Relaxed structures from a DFT study of the aqueous equilibrium [Ir(OH)4(H2O)2] ⇌ [Ir(OH)5(H2O)]⁻ + H⁺

They can include metastable forms and fragments. Learned potentials proposed many of the starting structures.

A dissolved species (8 H, 1 Ir and 6 O atoms, doublet), relaxed in B3LYP-D4 in a continuum of water:
15
pbc="F F F"
Ir 0.131 0.071 0.144
O 1.656 -0.804 -0.801
O -1.508 0.921 1.22
O 0.666 -0.878 1.786
O 1.18 1.637 0.565
O -1.054 -1.648 -0.292
O -0.626 0.864 -1.498
H -0.079 0.644 -2.269
H -1.907 -1.426 -0.707
H -1.22 1.598 1.859
H 1.935 -0.241 -1.539
H 2.08 1.503 0.222
H 1.478 -1.38 1.604
H -0.598 -2.235 -0.922
H -2.135 1.375 0.629

A dissolved species (8 H, 1 Ir and 6 O atoms, doublet), relaxed in B3LYP-D4 in a continuum of water:
15
pbc="F F F"
Ir -0.154 -0.018 -0.111
O 1.035 -1.569 0.172
O -1.341 -0.417 1.444
O -1.327 -0.984 -1.302
O 1.097 0.494 -1.768
O -1.12 1.684 -0.347
O 1.147 1.07 1.183
H 0.744 -2.115 0.919
H -1.148 -1.307 1.775
H -2.057 -1.339 -0.765
H 0.756 1.26 -2.262
H 1.161 -0.227 -2.419
H -1.835 1.739 0.308
H 0.953 0.88 2.119
H 2.087 0.851 1.056

A dissolved species (8 H, 1 Ir and 6 O atoms, doublet), relaxed in B3LYP-D4 in a continuum of water:
15
pbc="F F F"
Ir 0.144 0.076 -0.272
O 0.734 1.954 -0.202
O 2.064 -0.516 0.46
O -1.594 0.714 -1.018
O 0.801 -0.212 -2.062
O -0.55 0.385 1.727
O -0.437 -1.798 -0.038
H 0.076 0.019 -2.669
H -2.262 0.02 -0.911
H 2.103 -1.468 0.659
H -1.446 0.768 1.732
H 0.025 2.521 -0.547
H -1.343 -1.937 -0.358
H 2.309 -0.068 1.288
H -0.624 -0.457 2.211

A dissolved species (8 H, 1 Ir and 6 O atoms, doublet), relaxed in B3LYP-D4 in a continuum of water:
15
pbc="F F F"
Ir 0.135 0.256 -0.131
O -0.768 -0.945 1.392
O 1.94 -0.495 0.269
O -0.387 -1.18 -1.383
O 0.91 1.358 -1.511
O 0.438 1.575 1.3
O -1.75 1.173 -0.548
H 1.985 -1.409 -0.051
H -1.332 -1.639 1.006
H 0.336 -1.811 -1.53
H -2.309 0.615 -1.119
H 1.319 1.428 1.681
H 1.86 1.147 -1.542
H -0.096 -1.418 1.918
H -2.281 1.343 0.25

A dissolved species (8 H, 1 Ir and 6 O atoms, doublet), relaxed in B3LYP-D4 in a continuum of water:
15
pbc="F F F"
Ir 0.16 0.089 -0.057
O 0.738 0.427 1.823
O 0.766 1.824 -0.654
O 1.901 -0.766 -0.402
O -1.686 0.711 0.263
O -0.507 -1.837 0.562
O -0.418 -0.372 -2.062
H 0.338 1.256 2.129
H 1.17 2.286 0.1
H 2.456 -0.671 0.389
H -1.783 1.022 1.177
H -1.373 -2.081 0.189
H -0.612 -1.882 1.53
H 0.164 0.044 -2.723
H -1.314 -0.05 -2.266

A dissolved species (8 H, 1 Ir and 6 O atoms, doublet), relaxed in B3LYP-D4 in a continuum of water:
15
pbc="F F F"
Ir -0.028 0.184 -0.065
O 0.234 2.092 -0.195
O 1.328 -0.03 1.356
O 1.244 -0.121 -1.572
O -1.499 0.169 -1.375
O -1.453 0.497 1.498
O -0.345 -1.921 0.094
H 0.884 2.246 -0.903
H -1.306 1.336 1.969
H 2.142 -0.225 -1.221
H 2.214 -0.18 0.989
H -0.208 -2.251 1
H -1.131 0.067 -2.268
H -2.363 0.548 1.157
H 0.287 -2.409 -0.464

A dissolved species (8 H, 1 Ir and 6 O atoms, doublet), relaxed in B3LYP-D4 in a continuum of water:
15
pbc="F F F"
Ir -0.13 -0.207 -0.207
O 1.203 1.302 0.523
O 1.347 -1.706 0.166
O 0.694 0.13 -1.963
O -1.299 -1.598 -0.855
O -1.522 1.147 -0.664
O -0.704 -0.411 1.671
H 0.878 2.196 0.31
H 1.264 1.272 1.495
H 2.255 -1.4 -0.008
H 1.345 -1.997 1.095
H 0.157 0.784 -2.441
H -2.127 -1.165 -1.13
H -1.851 1.554 0.153
H -1.509 0.099 1.855

A dissolved species (8 H, 1 Ir and 6 O atoms, doublet), relaxed in B3LYP-D4 in a continuum of water:
15
pbc="F F F"
Ir -0.126 0.257 0.091
O -0.939 1.899 0.695
O -0.225 0.75 -1.815
O 1.666 1.132 0.176
O -0.02 -0.506 1.909
O -2.086 -0.582 -0.061
O 0.749 -1.58 -0.558
H -0.214 2.517 0.892
H 0.587 1.225 -2.058
H 2.184 0.73 0.891
H 0.793 -0.233 2.364
H -2.208 -1.352 0.522
H -2.294 -0.897 -0.958
H 0.417 -1.864 -1.429
H 1.714 -1.496 -0.661

A dissolved species with 12 outer waters (32 H, 1 Ir and 18 O atoms, doublet), relaxed in B3LYP-D4 in a continuum of water:
51
pbc="F F F"
Ir 0.342 0.275 0.823
O 1.878 -0.695 -0.048
O -1.273 1.271 1.764
O 1.204 0.064 2.58
O 1.159 2.016 0.525
O -0.592 -1.538 1.164
O -0.633 0.428 -0.921
H -0.025 0.249 -1.656
H -1.601 -1.558 1.147
H -0.92 1.732 2.587
H 2.582 -0.053 -0.253
H 1.983 1.938 -0.006
H 2.117 -0.242 2.453
H -0.294 -2.337 0.62
H -1.62 1.961 1.131
O 1.477 -1.376 -2.641
H 1.591 -1.208 -1.669
H 0.63 -1.865 -2.723
O -2.011 2.691 -0.371
H -2.949 2.597 -0.593
H -1.558 1.931 -0.815
O 3.371 1.517 -1.091
H 4.173 2.055 -1.155
H 2.988 1.469 -2.004
O 2.713 -3.194 0.32
H 3.375 -3.357 -0.368
H 2.475 -2.229 0.229
O -0.917 -2.823 -2.64
H -1.669 -2.234 -2.38
H -1.246 -3.386 -3.356
O 2.014 1.157 -3.432
H 1.763 0.213 -3.256
H 2.517 1.14 -4.26
O 0.013 2.16 3.886
H 0.613 1.413 3.655
H 0.443 2.943 3.465
O 0.061 -3.678 -0.185
H 1.046 -3.642 -0.152
H -0.204 -3.476 -1.111
O -3.204 -1.764 0.976
H -3.585 -1.02 1.499
H -3.252 -1.485 0.033
O -3.831 0.373 2.595
H -4.456 1.037 2.266
H -2.945 0.727 2.367
O 1.098 4.081 2.236
H 1.16 3.346 1.568
H 2.013 4.353 2.403
O -2.729 -1.034 -1.629
H -3.299 -0.522 -2.221
H -1.987 -0.42 -1.356

A dissolved species with 12 outer waters (32 H, 1 Ir and 18 O atoms, doublet), relaxed in B3LYP-D4 in a continuum of water:
51
pbc="F F F"
Ir 0.114 -0.047 0.244
O 1.488 -1.22 -0.66
O -1.348 1.098 1.247
O 0.439 -1 1.954
O 1.424 1.323 0.652
O -1.318 -1.483 -0.181
O -0.393 0.835 -1.469
H -0.041 0.322 -2.225
H -2.275 -1.152 -0.181
H -0.904 1.793 1.813
H 2.371 -0.816 -0.568
H 2.289 1.133 0.226
H 1.091 -1.704 1.806
H -1.17 -1.977 -1.042
H -1.941 1.561 0.602
O 3.708 0.552 -0.777
H 4.638 0.721 -0.563
H 3.559 0.904 -1.688
O -0.852 -2.871 -2.396
H -0.112 -3.375 -1.976
H -0.405 -2.25 -2.998
O 1.19 -3.851 -0.847
H 1.98 -4.224 -1.267
H 1.396 -2.884 -0.707
O 0.696 0.452 4.24
H 1.609 0.391 4.556
H 0.666 -0.111 3.424
O 0.239 2.692 2.672
H 0.404 2.017 3.373
H 0.873 2.422 1.967
O -2.76 1.869 -0.923
H -1.921 1.557 -1.359
H -2.932 2.767 -1.241
O 0.958 3.087 -2.08
H 1.335 3.456 -1.267
H 0.424 2.304 -1.776
O -1.79 -1.969 3.169
H -0.977 -1.621 2.717
H -1.584 -1.932 4.115
O 2.842 1.468 -3.214
H 3.393 1.914 -3.874
H 2.206 2.151 -2.877
O 1.125 -0.808 -3.295
H 1.336 -1.046 -2.352
H 1.733 -0.065 -3.484
O -3.785 -0.615 -0.163
H -3.964 -0.569 0.811
H -3.65 0.313 -0.447
O -4.098 -0.657 2.552
H -3.244 -1.086 2.815
H -4.064 0.23 2.941

A dissolved species with 12 outer waters (32 H, 1 Ir and 18 O atoms, doublet), relaxed in B3LYP-D4 in a continuum of water:
51
pbc="F F F"
Ir 0.927 0.77 0.351
O 2.318 -0.217 -0.742
O -0.479 1.802 1.536
O 1.13 -0.516 1.851
O 2.235 2.001 1.058
O -0.543 -0.539 -0.358
O 0.438 1.959 -1.169
H 0.873 1.671 -1.992
H -0.791 -0.422 -1.309
H -0.427 2.76 1.278
H 2.02 -0.219 -1.675
H 3.121 1.786 0.701
H 1.772 -1.211 1.625
H -0.325 -1.512 -0.262
H -1.417 1.54 1.308
O 2.548 -2.66 0.215
H 2.536 -1.764 -0.238
H 3.315 -3.135 -0.136
O -2.972 1.252 0.723
H -2.826 1.555 -0.211
H -3.647 1.84 1.094
O 1.149 0.095 -3.309
H 0.217 -0.215 -3.288
H 1.486 -0.131 -4.188
O -2.193 1.955 -1.769
H -1.221 2.033 -1.563
H -2.456 2.801 -2.161
O -3.35 -1.506 0.968
H -2.563 -1.732 1.512
H -3.287 -0.531 0.861
O -1.556 -0.501 -2.883
H -2.032 0.332 -2.673
H -2.089 -1.244 -2.509
O 1.578 0.585 4.303
H 1.921 -0.134 4.853
H 1.433 0.172 3.415
O -0.119 -3.142 -0.03
H 0.868 -3.14 0.034
H -0.433 -3.095 0.898
O 4.608 1.05 -0.327
H 5.166 0.477 0.22
H 3.813 0.492 -0.563
O -1.008 -2.102 2.409
H -0.997 -2.356 3.343
H -0.262 -1.458 2.289
O -0.146 4.194 0.299
H 0.108 3.592 -0.439
H -0.975 4.606 0.014
O -2.675 -2.622 -1.487
H -1.813 -3.005 -1.239
H -2.98 -2.21 -0.64

A dissolved species (7 H, 1 Ir and 6 O atoms, charge -1, doublet), relaxed in B3LYP-D4 in a continuum of water:
14
pbc="F F F"
Ir 0.099 0.046 -0.045
O -0.494 1.324 -1.658
O -1.653 0.447 0.824
O 0.9 1.633 0.856
O 1.818 -0.29 -0.998
O 0.754 -1.132 1.437
O -0.733 -1.491 -1.004
H -0.82 0.815 -2.421
H -1.234 1.903 -1.403
H -1.708 0.024 1.694
H 1.284 1.328 1.694
H 2.356 -0.882 -0.449
H -0.005 -1.429 1.962
H -0.566 -2.296 -0.489

A dissolved species (7 H, 1 Ir and 6 O atoms, charge -1, doublet), relaxed in B3LYP-D4 in a continuum of water:
14
pbc="F F F"
Ir -0.119 -0.022 0.015
O 0.768 -1.27 1.305
O 1.076 -0.55 -1.493
O -1.353 0.565 1.466
O -1.386 -1.477 -0.486
O 1.11 1.487 0.454
O -1.159 1.273 -1.338
H 1.698 -1.228 -1.185
H -1.136 -2.271 0.012
H 1.73 1.202 1.144
H -1.03 2.212 -1.116
H 1.728 -1.192 1.194
H -1.101 0.093 2.276
H -0.826 1.178 -2.248

A dissolved species (7 H, 1 Ir and 6 O atoms, charge -1, doublet), relaxed in B3LYP-D4 in a continuum of water:
14
pbc="F F F"
Ir 0.189 -0.079 0.136
O -0.851 -1.461 1.246
O 0.087 1.182 1.658
O 1.89 -0.807 0.705
O -1.712 0.692 -0.448
O 0.093 -1.24 -1.464
O 1.209 1.308 -0.981
H -0.402 0.755 2.38
H 2.575 -0.269 0.271
H -1.763 0.899 -1.397
H -0.749 -2.324 0.818
H 0.566 -0.805 -2.192
H 1.274 2.119 -0.455
H -2.407 0.03 -0.278

A dissolved species (7 H, 1 Ir and 6 O atoms, charge -1, doublet), relaxed in B3LYP-D4 in a continuum of water:
14
pbc="F F F"
Ir -0.246 0.066 -0.178
O -0.614 0.016 1.766
O 1.818 -0.139 0.332
O -0.047 2.107 -0.096
O 0.367 0.146 -2.056
O -2.117 0.234 -0.652
O -0.494 -1.971 -0.314
H -2.308 1.187 -0.696
H 0.361 -2.395 -0.154
H 0.279 -0.745 -2.434
H -0.28 2.385 0.801
H -0.874 -0.891 1.996
H 1.96 -0.724 1.097
H 2.194 0.724 0.587

A dissolved species with 12 outer waters (31 H, 1 Ir and 18 O atoms, charge -1, doublet), relaxed in B3LYP-D4 in a continuum of water:
50
pbc="F F F"
Ir 0.569 -0.285 -0.282
O -0.333 0.803 -1.858
O -0.916 0.264 0.985
O 1.541 1.381 0.219
O 2.017 -0.759 -1.54
O 1.47 -1.3 1.222
O -0.5 -1.87 -0.84
H -0.552 0.159 -2.588
H -1.22 1.142 -1.537
H -1.239 -0.505 1.482
H 2.018 1.249 1.057
H 2.625 -1.398 -1.121
H 0.859 -2.006 1.518
H -0.397 -2.6 -0.201
O 3.619 -2.471 0.216
H 2.817 -2.089 0.681
H 3.412 -3.409 0.091
O -2.097 4.179 -0.343
H -1.232 4.031 0.125
H -2.644 4.67 0.288
O 0.246 3.66 0.931
H -0.04 3.302 1.798
H 0.705 2.872 0.538
O -2.783 -1.928 1.918
H -3.084 -1.769 0.988
H -3.56 -2.247 2.401
O 3.099 2.49 -1.695
H 3.068 3.44 -1.511
H 2.533 2.081 -0.99
O -0.834 -1.275 -3.509
H 0.073 -1.333 -3.892
H -0.764 -1.759 -2.655
O 2.191 0.535 3.059
H 1.915 -0.213 2.466
H 1.358 1.026 3.215
O -3.177 -1.432 -0.76
H -3.275 -0.468 -0.846
H -2.199 -1.581 -0.858
O 1.842 -1.15 -4.164
H 1.962 -1.007 -3.181
H 2.295 -1.984 -4.356
O -0.459 -3.334 1.646
H -1.343 -2.937 1.841
H -0.442 -4.193 2.092
O -0.32 1.887 3.028
H -0.582 1.275 2.282
H -1.02 1.809 3.692
O -2.594 1.489 -0.647
H -2.542 2.466 -0.519
H -2.086 1.09 0.114

A dissolved species with 12 outer waters (31 H, 1 Ir and 18 O atoms, charge -1, doublet), relaxed in B3LYP-D4 in a continuum of water:
50
pbc="F F F"
Ir 0.173 -0.151 0.745
O -0.019 1.488 -0.581
O -1.538 0.478 1.701
O 1.221 1.041 1.906
O 1.857 -0.794 -0.245
O 0.356 -1.693 1.935
O -0.934 -1.217 -0.524
H -0.714 1.282 -1.271
H -0.351 2.313 -0.112
H -1.325 1.259 2.233
H 2.17 0.808 1.894
H 2.625 -0.721 0.351
H -0.478 -1.801 2.434
H -0.372 -1.869 -0.991
O 2.208 0.63 -2.421
H 2.12 0.096 -1.568
H 1.578 1.356 -2.285
O -0.904 3.674 0.633
H -0.52 3.616 1.547
H -0.522 4.475 0.244
O -1.965 0.601 -2.174
H -1.754 0.445 -3.126
H -1.686 -0.224 -1.696
O 2.58 -2.15 3.334
H 2.412 -1.879 4.25
H 1.719 -1.989 2.854
O -3.698 0.843 0.151
H -2.892 0.764 0.735
H -3.322 0.892 -0.747
O 3.775 -0.238 1.824
H 3.501 -0.948 2.458
H 4.733 -0.134 1.922
O 0.182 3.178 3.069
H 0.663 2.383 2.701
H 0.873 3.789 3.365
O 1.093 -1.166 -4.087
H 1.544 -0.468 -3.533
H 1.713 -1.37 -4.804
O 1.098 -2.848 -1.767
H 1.096 -2.409 -2.642
H 1.526 -2.174 -1.171
O -3.402 -2.059 0.248
H -3.793 -1.162 0.242
H -2.474 -1.866 -0.042
O -2.43 -1.685 2.952
H -2.855 -2.064 2.156
H -2.149 -0.79 2.61
O -1.267 0.034 -4.784
H -1.058 0.823 -5.307
H -0.392 -0.399 -4.614

A dissolved species with 12 outer waters (31 H, 1 Ir and 18 O atoms, charge -1, doublet), relaxed in B3LYP-D4 in a continuum of water:
50
pbc="F F F"
Ir 0.47 0.43 -0.276
O -0.456 1.259 -1.969
O -0.778 1.368 0.958
O 1.637 2.06 -0.297
O 1.697 -0.509 -1.558
O 1.5 -0.361 1.28
O -0.759 -1.126 -0.329
H -0.966 0.614 -2.54
H -1.065 2.035 -1.797
H -0.655 1.025 1.864
H 2.333 1.982 0.383
H 2.326 -1.054 -1.059
H 0.946 -0.309 2.087
H -0.534 -1.827 0.314
O -1.442 -2.454 3.587
H -1.015 -2.896 2.812
H -1.181 -2.981 4.357
O 2.316 -2.839 0.987
H 2.054 -1.874 1.113
H 2.946 -3.031 1.697
O -0.282 -3.447 1.34
H -0.538 -4.29 0.937
H 0.706 -3.383 1.248
O -3.325 1.606 0.251
H -3.472 0.785 -0.265
H -2.389 1.492 0.585
O 2.948 1.673 -2.696
H 2.621 0.757 -2.547
H 2.568 2.093 -1.89
O -3.224 -0.855 -1.163
H -2.309 -1.021 -0.775
H -3.764 -1.619 -0.912
O 3.599 1.202 1.701
H 3.477 1.637 2.557
H 2.832 0.562 1.623
O 0.187 4.31 -0.114
H 0.653 4.983 -0.632
H 0.759 3.492 -0.176
O -2.018 3.349 -1.477
H -2.604 2.864 -0.85
H -1.326 3.785 -0.924
O 0.463 -2.071 -3.356
H 0.935 -1.517 -2.67
H 0.297 -2.919 -2.918
O -0.284 0.004 3.435
H -0.716 -0.876 3.582
H 0.07 0.277 4.294
O -1.774 -0.478 -3.505
H -1.053 -1.155 -3.487
H -2.413 -0.754 -2.811

A dissolved species with 12 outer waters (31 H, 1 Ir and 18 O atoms, charge -1, doublet), relaxed in B3LYP-D4 in a continuum of water:
50
pbc="F F F"
Ir 0.588 0.535 -0.027
O 0.455 1.097 -2.06
O -1.36 1.071 0.366
O 1.071 2.412 0.394
O 2.543 0.027 -0.434
O 0.788 -0.037 1.82
O -0.003 -1.268 -0.626
H -0.404 0.766 -2.475
H 0.373 2.088 -2.113
H -1.329 1.686 1.121
H 2.014 2.571 0.182
H 2.899 -0.456 0.338
H -0.079 -0.042 2.257
H 0.694 -1.649 -1.2
O -0.358 -3.205 1.155
H -0.241 -2.459 0.496
H -0.837 -3.894 0.669
O -2.495 -1.739 -1.547
H -2.99 -1.413 -0.76
H -1.555 -1.645 -1.245
O -2.531 2.565 -1.454
H -2.124 1.999 -0.722
H -3.38 2.881 -1.113
O -2.173 -2.058 2.881
H -2.66 -2.76 3.338
H -1.513 -2.528 2.315
O -1.892 0.451 -3.109
H -2.21 -0.341 -2.606
H -2.321 1.213 -2.658
O -3.405 -0.586 0.822
H -3.094 -1.15 1.563
H -2.641 0.04 0.674
O 3.802 2.343 -0.484
H 3.411 1.419 -0.533
H 3.838 2.651 -1.402
O -0.58 3.168 2.375
H -0.987 4.011 2.127
H 0.122 3.016 1.693
O 2.322 -1.928 -2.202
H 2.183 -1.54 -3.079
H 2.516 -1.149 -1.601
O -0.027 3.756 -1.744
H -0.986 3.553 -1.674
H 0.33 3.5 -0.861
O 3.133 -1.385 2.078
H 2.905 -2.32 1.877
H 2.258 -0.942 2.165
O 2.277 -3.974 1.45
H 1.314 -3.762 1.373
H 2.339 -4.585 2.199

A dissolved species with 12 outer waters (31 H, 1 Ir and 18 O atoms, charge -1, doublet), relaxed in B3LYP-D4 in a continuum of water:
50
pbc="F F F"
Ir 0.121 -0.092 -0.327
O -0.561 1.477 -1.563
O -1.78 -0.586 0.085
O 0.089 1.208 1.191
O 1.973 0.471 -0.775
O 0.854 -1.568 0.854
O 0.084 -1.302 -1.903
H -0.439 1.227 -2.521
H -1.534 1.633 -1.403
H -1.821 -1.099 0.917
H 0.433 0.83 2.028
H 2.615 0.057 -0.176
H 0.183 -1.793 1.527
H 0.417 -2.189 -1.679
O 3.08 -0.756 1.977
H 2.257 -1.152 1.555
H 3.632 -1.509 2.235
O 0.124 0.435 -3.94
H 1.046 0.774 -3.861
H 0.136 -0.375 -3.369
O 1.597 3.352 0.639
H 2.136 3.1 -0.126
H 1.064 2.533 0.846
O -1.939 3.016 1.418
H -1.217 2.336 1.398
H -1.519 3.809 1.018
O 2.687 1.263 -3.217
H 2.467 0.989 -2.281
H 2.79 2.225 -3.179
O -3.088 1.626 -0.676
H -2.812 0.74 -0.327
H -2.83 2.232 0.061
O -0.472 5.057 0.143
H -0.327 5.864 0.659
H 0.345 4.513 0.28
O -1.706 -4.341 0.31
H -2.184 -3.774 -0.34
H -0.769 -4.297 0.013
O 1.287 0.451 3.685
H 2.022 -0.008 3.214
H 0.807 -0.257 4.141
O -1.474 -2.416 2.243
H -1.622 -3.201 1.655
H -1.899 -2.618 3.089
O -2.914 -2.5 -1.42
H -2.486 -1.742 -0.932
H -2.44 -2.54 -2.265
O 0.891 -3.803 -0.53
H 1.711 -4.308 -0.425
H 0.981 -2.99 0.053

A dissolved species with 12 outer waters (31 H, 1 Ir and 18 O atoms, charge -1, doublet), relaxed in B3LYP-D4 in a continuum of water:
50
pbc="F F F"
Ir 0.188 0.103 -0.555
O -0.528 1.091 -2.275
O -1.637 0.258 0.267
O 0.635 1.915 0.183
O 1.974 0.041 -1.423
O 0.958 -0.844 1.055
O -0.277 -1.66 -1.365
H -0.615 0.443 -3.029
H -1.42 1.499 -2.094
H -1.588 0.334 1.24
H 1.597 1.983 0.362
H 2.633 -0.298 -0.797
H 0.226 -1.265 1.555
H 0.358 -2.329 -1.045
O 2.457 0.422 2.792
H 1.896 -0.107 2.14
H 2.956 -0.223 3.314
O -1.112 -2.142 2.566
H -1.805 -2.279 1.883
H -1.346 -1.265 2.939
O 2.323 -0.403 -4.032
H 2.253 -0.265 -3.045
H 2.882 -1.186 -4.14
O -0.825 4.054 -0.433
H -0.23 3.287 -0.194
H -0.984 4.52 0.4
O -0.393 -0.954 -4.002
H 0.563 -0.803 -4.195
H -0.365 -1.427 -3.135
O 1.937 -3.094 -0.043
H 1.682 -3.831 0.532
H 1.667 -2.275 0.457
O -2.736 2.186 -1.226
H -2.495 1.496 -0.551
H -2.213 2.97 -0.939
O -1.712 0.496 3.171
H -2.504 0.914 3.54
H -1.002 1.193 3.164
O 0.305 2.242 2.877
H 0.323 2.18 1.886
H 1.076 1.694 3.13
O -3.148 -1.991 0.607
H -2.656 -1.157 0.394
H -3.05 -2.524 -0.211
O -2.511 -3.092 -1.885
H -2.217 -4.013 -1.937
H -1.682 -2.566 -1.732
O 3.399 2.13 0.89
H 3.552 3.003 1.282
H 3.208 1.537 1.657
